Relaxed structures: Ca2Fe2Ge2C

In Ca2Fe2Ge2C, every Ge atom was replaced by Ga, Sn or Pb. Each began in the structure of Ca2Fe2Ge2C, and the atoms and the lattice relaxed within its symmetry.

Ca2Fe2Sn2C (C2/m), held on the lattice of Ca2Fe2Ge2C, relaxed in PBEsol (VASP):
{"group": "C2/m", "cell": {"a": 10.612, "b": 3.983, "c": 6.954, "beta": 129.4}, "sites": [["C", "2a", 0, 0, 0], ["Ca", "4i", 0.052, 0.5, 0.2757], ["Fe", "4i", 0.1896, 0, 0.0778], ["Sn", "4i", 0.1638, 0, 0.7005]]}
